Relaxed point defects in Ta2BN (Cmcm)

Each is one defect in a periodic cell, named by the atoms that it adds and removes. Nearby atoms may have rearranged, and its site needn't be the most stable one. Unless it was free, the lattice is the bulk crystal's, which may come from another functional.

Cu in place of one Ta atom (B18CuN18Ta35), relaxed in r2SCAN:
72
Lattice="0 0 9.3155 -9.4466 0 0 4.7233 -8.9186 0" pbc="T T T"
Ta -4.72 -7.659 0.778
Ta -1.576 -7.625 0.778
Ta 1.583 -7.626 0.777
N -4.717 -5.434 0.778
N -1.559 -5.425 0.777
N 1.563 -5.422 0.777
Ta -1.602 -3.194 0.778
Ta 1.608 -3.192 0.777
Cu -4.719 -2.831 0.778
B -7.867 -0.528 0.777
B -1.572 -0.528 0.778
B -4.72 -0.445 0.778
B -3.145 -8.435 2.328
B 0.004 -8.419 2.328
B 3.152 -8.437 2.328
Ta -6.264 -5.673 2.295
Ta -3.177 -5.676 2.299
Ta 0.005 -5.721 2.348
N 0.004 -3.51 2.334
Ta -6.303 -1.31 2.338
Ta -3.136 -1.311 2.337
Ta 0.004 -1.308 2.334
N -6.362 -3.499 2.395
N -3.078 -3.5 2.396
Ta -4.72 -7.625 3.879
Ta -1.574 -7.633 3.875
Ta 1.581 -7.632 3.875
N -4.721 -5.421 3.893
N -1.575 -5.428 3.877
N 1.582 -5.429 3.881
Ta -4.72 -3.197 3.851
Ta -1.546 -3.208 3.907
Ta 1.553 -3.209 3.908
B -7.872 -0.502 3.884
B -4.72 -0.509 3.879
B -1.568 -0.503 3.883
B -3.145 -8.417 5.435
B 0.004 -8.423 5.435
B 3.152 -8.416 5.435
Ta -6.31 -5.724 5.435
Ta -3.126 -5.72 5.436
Ta 0 -5.727 5.434
N -6.295 -3.505 5.435
N -3.144 -3.505 5.435
N 0.003 -3.517 5.435
Ta -6.292 -1.295 5.435
Ta -3.148 -1.295 5.435
Ta 0.003 -1.287 5.435
Ta -4.72 -7.625 6.991
Ta -1.574 -7.632 6.996
Ta 1.581 -7.632 6.996
N -4.721 -5.42 6.977
N -1.573 -5.428 6.993
N 1.58 -5.43 6.99
Ta -4.721 -3.197 7.019
Ta -1.545 -3.208 6.964
Ta 1.553 -3.21 6.963
B -7.872 -0.502 6.987
B -4.72 -0.509 6.991
B -1.568 -0.503 6.987
B -3.145 -8.436 8.543
B 0.004 -8.418 8.543
B 3.152 -8.437 8.543
Ta 0.004 -5.722 8.524
N -6.361 -3.499 8.476
N -3.079 -3.5 8.474
N 0.003 -3.511 8.537
Ta -6.303 -1.31 8.533
Ta -3.136 -1.311 8.533
Ta 0.004 -1.308 8.537
Ta -6.262 -5.673 8.576
Ta -3.178 -5.675 8.57

Cu in place of one B atom (B17CuN18Ta36), relaxed in r2SCAN:
72
Lattice="0 0 9.3155 -9.4466 0 0 4.7233 -8.9186 0" pbc="T T T"
Ta -4.723 -7.637 0.776
Ta -1.619 -7.598 0.776
Ta 1.619 -7.598 0.776
N -4.723 -5.469 0.776
N -1.58 -5.41 0.776
N 1.58 -5.41 0.776
Ta -4.723 -3.28 0.776
Ta -1.596 -3.196 0.776
Ta 1.596 -3.196 0.776
Cu -4.723 -0.617 0.776
B -7.863 -0.511 0.776
B -1.583 -0.511 0.776
B -3.156 -8.417 2.337
B 3.156 -8.417 2.337
Ta -6.305 -5.714 2.338
Ta -3.142 -5.714 2.338
Ta 0 -5.713 2.316
N -6.309 -3.509 2.343
N -3.138 -3.509 2.343
N 0 -3.493 2.314
Ta 0 -1.293 2.335
B 0 -8.329 2.394
Ta -6.367 -1.319 2.397
Ta -3.079 -1.319 2.397
Ta -4.723 -7.613 3.886
Ta -1.586 -7.616 3.894
Ta 1.586 -7.616 3.894
N -4.723 -5.408 3.868
N -1.565 -5.426 3.888
N 1.565 -5.426 3.888
Ta -4.723 -3.192 3.863
Ta -1.556 -3.223 3.896
Ta 1.556 -3.223 3.896
B -7.89 -0.48 3.896
B -4.723 -0.49 3.891
B -1.556 -0.48 3.896
B -3.16 -8.421 5.434
B 0 -8.419 5.434
B 3.16 -8.421 5.434
Ta -6.276 -5.693 5.434
Ta -3.171 -5.693 5.434
Ta 0 -5.732 5.434
N -6.285 -3.491 5.434
N -3.161 -3.491 5.434
N 0 -3.513 5.434
Ta -6.304 -1.295 5.434
Ta -3.142 -1.295 5.434
Ta 0 -1.297 5.434
Ta -4.723 -7.613 6.982
Ta -1.586 -7.616 6.974
Ta 1.586 -7.616 6.974
N -4.723 -5.408 7
N -1.565 -5.426 6.98
N 1.565 -5.426 6.98
Ta -4.723 -3.192 7.005
Ta -1.556 -3.223 6.972
Ta 1.556 -3.223 6.972
B -7.89 -0.48 6.972
B -4.723 -0.49 6.978
B -1.556 -0.48 6.972
B -3.156 -8.417 8.531
B 3.156 -8.417 8.531
B 0 -8.329 8.475
Ta -6.305 -5.714 8.53
Ta -3.142 -5.714 8.53
N -6.309 -3.509 8.525
N -3.138 -3.509 8.525
Ta -6.367 -1.319 8.471
Ta -3.079 -1.319 8.471
Ta 0 -1.293 8.533
Ta 0 -5.713 8.552
N 0 -3.493 8.555

Cu in place of one N atom (B18CuN17Ta36), relaxed in r2SCAN:
72
Lattice="0 0 9.3155 -9.4466 0 0 4.7233 -8.9186 0" pbc="T T T"
Ta -4.723 -7.773 0.776
Ta -1.57 -7.638 0.776
Ta 1.57 -7.638 0.776
Cu -4.723 -5.383 0.776
N -1.565 -5.411 0.776
N 1.565 -5.411 0.776
Ta -1.604 -3.191 0.776
Ta 1.604 -3.191 0.776
Ta -4.723 -3.117 0.776
B -7.851 -0.55 0.776
B -4.723 -0.484 0.776
B -1.595 -0.55 0.776
B -3.144 -8.421 2.338
B 0 -8.42 2.329
B 3.144 -8.421 2.338
Ta 0 -5.716 2.312
N 0 -3.496 2.31
Ta -6.304 -1.28 2.347
Ta -3.143 -1.28 2.347
Ta 0 -1.306 2.338
Ta -6.381 -5.747 2.406
Ta -3.066 -5.747 2.406
N -6.323 -3.474 2.351
N -3.123 -3.474 2.351
Ta -4.723 -7.631 3.888
Ta -1.567 -7.627 3.893
Ta 1.567 -7.627 3.893
N -4.723 -5.412 3.888
N -1.525 -5.394 3.924
N 1.525 -5.394 3.924
Ta -4.723 -3.196 3.855
Ta -1.56 -3.203 3.904
Ta 1.56 -3.203 3.904
B -7.872 -0.497 3.887
B -4.723 -0.504 3.883
B -1.574 -0.497 3.887
B -3.147 -8.432 5.434
B 0 -8.418 5.434
B 3.147 -8.432 5.434
Ta -6.282 -5.704 5.434
Ta -3.164 -5.704 5.434
Ta 0 -5.731 5.434
N -6.28 -3.493 5.434
N -3.166 -3.493 5.434
N 0 -3.503 5.434
Ta -6.295 -1.297 5.434
Ta -3.151 -1.297 5.434
Ta 0 -1.294 5.434
N -1.525 -5.394 6.944
N 1.525 -5.394 6.944
Ta -4.723 -7.631 6.98
Ta -1.567 -7.627 6.975
Ta 1.567 -7.627 6.975
N -4.723 -5.412 6.98
Ta -4.723 -3.196 7.013
Ta -1.56 -3.203 6.965
Ta 1.56 -3.203 6.965
B -7.872 -0.497 6.981
B -4.723 -0.504 6.985
B -1.574 -0.497 6.981
B -3.144 -8.421 8.53
B 0 -8.42 8.539
B 3.144 -8.421 8.53
Ta -6.381 -5.747 8.462
Ta -3.066 -5.747 8.462
N -6.323 -3.474 8.517
N -3.123 -3.474 8.517
Ta -6.304 -1.28 8.521
Ta -3.143 -1.28 8.521
Ta 0 -1.306 8.53
Ta 0 -5.716 8.556
N 0 -3.496 8.558
